Relaxed crystal structures

WO2Cl2 (Pmc21), relaxed in r2SCAN+D4:
{"group": "Pmc2_1", "cell": {"a": 8.024, "b": 3.872, "c": 7.637}, "sites": [["W", "2a", 0, 0.0549, 0], ["O", "2a", 0, 0.0071, 0.2302], ["O", "2a", 0, 0.4941, 0.4829], ["Cl", "4c", 0.282, 0.0177, 0.466]]}

ZnWO4 (P2/c), relaxed in r2SCAN+D4:
{"group": "P2/c", "cell": {"a": 4.661, "b": 5.705, "c": 4.904, "beta": 90.49}, "sites": [["Zn", "2f", 0.5, 0.6789, 0.25], ["W", "2e", 0, 0.1832, 0.25], ["O", "4g", 0.2175, 0.8942, 0.4361], ["O", "4g", 0.2564, 0.3769, 0.4032]]}

HgWO4 (C2/c), relaxed in r2SCAN+D4:
{"group": "C2/c", "cell": {"a": 11.386, "b": 6.022, "c": 5.13, "beta": 112.79}, "sites": [["Hg", "4c", 0.25, 0.25, 0], ["W", "4e", 0, 0.1892, 0.25], ["O", "8f", 0.0961, 0.092, 0.0307], ["O", "8f", 0.1155, 0.3676, 0.4747]]}

WTeO6 (R-3), relaxed in r2SCAN+D4:
{"group": "R-3", "cell": {"a": 5.031, "c": 13.108}, "sites": [["Te", "3a", 0, 0, 0], ["W", "3b", 0, 0, 0.5], ["O", "18f", 0.6099, 0.0004, 0.2496]]}

UWO6 (R-3), relaxed in r2SCAN+D4:
{"group": "R-3", "cell": {"a": 5.392, "c": 13.781}, "sites": [["U", "3a", 0, 0, 0], ["W", "3b", 0, 0, 0.5], ["O", "18f", 0.5773, 0.985, 0.2465]]}

UWO6 (P4), relaxed in r2SCAN+D4:
{"group": "P4", "cell": {"a": 5.492, "c": 4.099}, "sites": [["U", "1a", 0, 0, 0], ["W", "1b", 0.5, 0.5, 0.0859], ["O", "1a", 0, 0, 0.4997], ["O", "1b", 0.5, 0.5, 0.5078], ["O", "4d", 0.306, 0.2203, 0.0033]]}

UWO6 (Amm2), relaxed in r2SCAN+D4:
{"group": "Amm2", "cell": {"a": 7.768, "b": 5.773, "c": 5.757}, "sites": [["U", "2a", 0, 0, 0], ["W", "2b", 0.5, 0, 0.0944], ["O", "4c", 0.2672, 0, 0.0017], ["O", "4d", 0, 0.2498, 0.2498], ["O", "4e", 0.5, 0.2341, 0.2871]]}

W2O5Cl2 (C2/m), relaxed in r2SCAN+D4:
{"group": "C2/m", "cell": {"a": 12.625, "b": 3.718, "c": 6.611, "beta": 89.5}, "sites": [["W", "4i", 0.0842, 0, 0.2634], ["O", "4i", 0.2081, 0, 0.353], ["O", "4i", 0.56, 0, 0.2356], ["O", "2c", 0, 0, 0.5], ["Cl", "4i", 0.1266, 0, 0.9127]]}

W2O5Cl2 (Fmm2), relaxed in r2SCAN+D4:
{"group": "Fmm2", "cell": {"a": 21.574, "b": 5.434, "c": 5.469}, "sites": [["W", "8d", 0.0863, 0, 0.05], ["O", "4a", 0, 0, -0.0103], ["O", "16e", 0.0859, 0.2481, 0.2581], ["Cl", "8d", 0.1913, 0, -0.0177]]}

UWO6 (P4), relaxed in r2SCAN:
{"group": "P4", "cell": {"a": 5.518, "c": 4.107}, "sites": [["U", "1a", 0, 0, 0], ["W", "1b", 0.5, 0.5, 0.0852], ["O", "1a", 0, 0, 0.4996], ["O", "1b", 0.5, 0.5, 0.5063], ["O", "4d", 0.3, 0.2261, 0.003]]}

WO2Br2 (Pmc21), relaxed in r2SCAN+D4:
{"group": "Pmc2_1", "cell": {"a": 8.515, "b": 3.866, "c": 7.578}, "sites": [["W", "2a", 0, 0.0566, 0], ["O", "2a", 0, 0.0064, 0.2347], ["O", "2a", 0, 0.4899, 0.4861], ["Br", "4c", 0.2861, 0.0102, 0.4729]]}
